Relaxed structures from a DFT study of these cases:
- perovskite BaTiO3 with 4 Ca for Ba in 8 formula units; one quasi-random cell, stress-free
- perovskite CaTiO3; stress-free

They can include metastable forms, forms that only their symmetry keeps from distorting, and reference structures, such as a clean host or a free molecule. Many lattices were held, and may come from another functional. Learned potentials proposed many of the starting structures, and made any amorphous part.

A crystal, started in the perovskite structure (BaCaTi2O6), loosely relaxed in PBEsol with the lattice free:
{"group": "P4_2mc", "cell": {"a": 7.691, "c": 8.298}, "sites": [["Ba", "2a", 0, 0, 0.0026], ["Ba", "2c", 0, 0.5, 0.4979], ["Ca", "2b", 0.5, 0.5, 0.0396], ["Ca", "2c", 0, 0.5, 0.0572], ["O", "4d", 0, 0.2506, 0.7241], ["O", "4d", 0, 0.2555, 0.2471], ["O", "4e", 0.2519, 0.5, 0.2429], ["O", "4e", 0.2588, 0.5, 0.7076], ["O", "8f", 0.237, 0.2795, 0.9796], ["Ti", "8f", 0.2485, 0.259, 0.7642]]}

A crystal, started in the perovskite structure (BaCaTi2O6), relaxed in PBEsol with the lattice free:
{"group": "Pmm2", "cell": {"a": 7.706, "b": 7.739, "c": 8.143}, "sites": [["Ba", "1b", 0, 0.5, 0.0061], ["Ba", "1b", 0, 0.5, 0.5024], ["Ba", "1c", 0.5, 0, 0.0062], ["Ba", "1d", 0.5, 0.5, 0.0028], ["Ca", "1a", 0, 0, 0.0677], ["Ca", "1a", 0, 0, 0.5165], ["Ca", "1c", 0.5, 0, 0.521], ["Ca", "1d", 0.5, 0.5, 0.5573], ["O", "2e", 0.259, 0, 0.2702], ["O", "2e", 0.2601, 0, 0.6987], ["O", "2f", 0.2412, 0.5, 0.2309], ["O", "2f", 0.2461, 0.5, 0.7536], ["O", "2g", 0, 0.2317, 0.2715], ["O", "2g", 0, 0.2353, 0.7042], ["O", "2h", 0.5, 0.2517, 0.757], ["O", "2h", 0.5, 0.2533, 0.2207], ["O", "4i", 0.22, 0.2195, 0.9803], ["O", "4i", 0.2869, 0.2729, 0.4921], ["Ti", "4i", 0.2449, 0.2418, 0.7586], ["Ti", "4i", 0.2579, 0.2515, 0.2754]]}

A crystal, started in the perovskite structure (BaCaTi2O6), relaxed in r2SCAN+rVV10 with the lattice free:
{"group": "Pmm2", "cell": {"a": 7.733, "b": 7.764, "c": 8.126}, "sites": [["Ba", "1b", 0, 0.5, 0.0051], ["Ba", "1b", 0, 0.5, 0.5024], ["Ba", "1c", 0.5, 0, 0.0048], ["Ba", "1d", 0.5, 0.5, 0.0022], ["Ca", "1a", 0, 0, 0.0629], ["Ca", "1a", 0, 0, 0.5128], ["Ca", "1c", 0.5, 0, 0.5176], ["Ca", "1d", 0.5, 0.5, 0.553], ["O", "2e", 0.2584, 0, 0.2715], ["O", "2e", 0.261, 0, 0.701], ["O", "2f", 0.2421, 0.5, 0.2331], ["O", "2f", 0.2463, 0.5, 0.753], ["O", "2g", 0, 0.2312, 0.2709], ["O", "2g", 0, 0.2341, 0.7069], ["O", "2h", 0.5, 0.2525, 0.7559], ["O", "2h", 0.5, 0.2526, 0.224], ["O", "4i", 0.2216, 0.2204, 0.9813], ["O", "4i", 0.2851, 0.2712, 0.4925], ["Ti", "4i", 0.2453, 0.2416, 0.758], ["Ti", "4i", 0.2575, 0.251, 0.2748]]}

A crystal, started in the perovskite structure (BaCaTi2O6), relaxed in LDA with the lattice free:
{"group": "Pmm2", "cell": {"a": 7.669, "b": 7.695, "c": 7.934}, "sites": [["Ba", "1b", 0, 0.5, 0.0027], ["Ba", "1b", 0, 0.5, 0.5012], ["Ba", "1c", 0.5, 0, 0.0042], ["Ba", "1d", 0.5, 0.5, 0.002], ["Ca", "1a", 0, 0, 0.0617], ["Ca", "1a", 0, 0, 0.5122], ["Ca", "1c", 0.5, 0, 0.5131], ["Ca", "1d", 0.5, 0.5, 0.5511], ["O", "2e", 0.2607, 0, 0.2742], ["O", "2e", 0.2618, 0, 0.6993], ["O", "2f", 0.2403, 0.5, 0.2309], ["O", "2f", 0.2464, 0.5, 0.7548], ["O", "2g", 0, 0.2284, 0.2722], ["O", "2g", 0, 0.2339, 0.7074], ["O", "2h", 0.5, 0.2527, 0.7577], ["O", "2h", 0.5, 0.2532, 0.2235], ["O", "4i", 0.2217, 0.22, 0.9863], ["O", "4i", 0.2852, 0.2741, 0.4944], ["Ti", "4i", 0.2461, 0.2421, 0.7562], ["Ti", "4i", 0.2566, 0.2508, 0.2709]]}
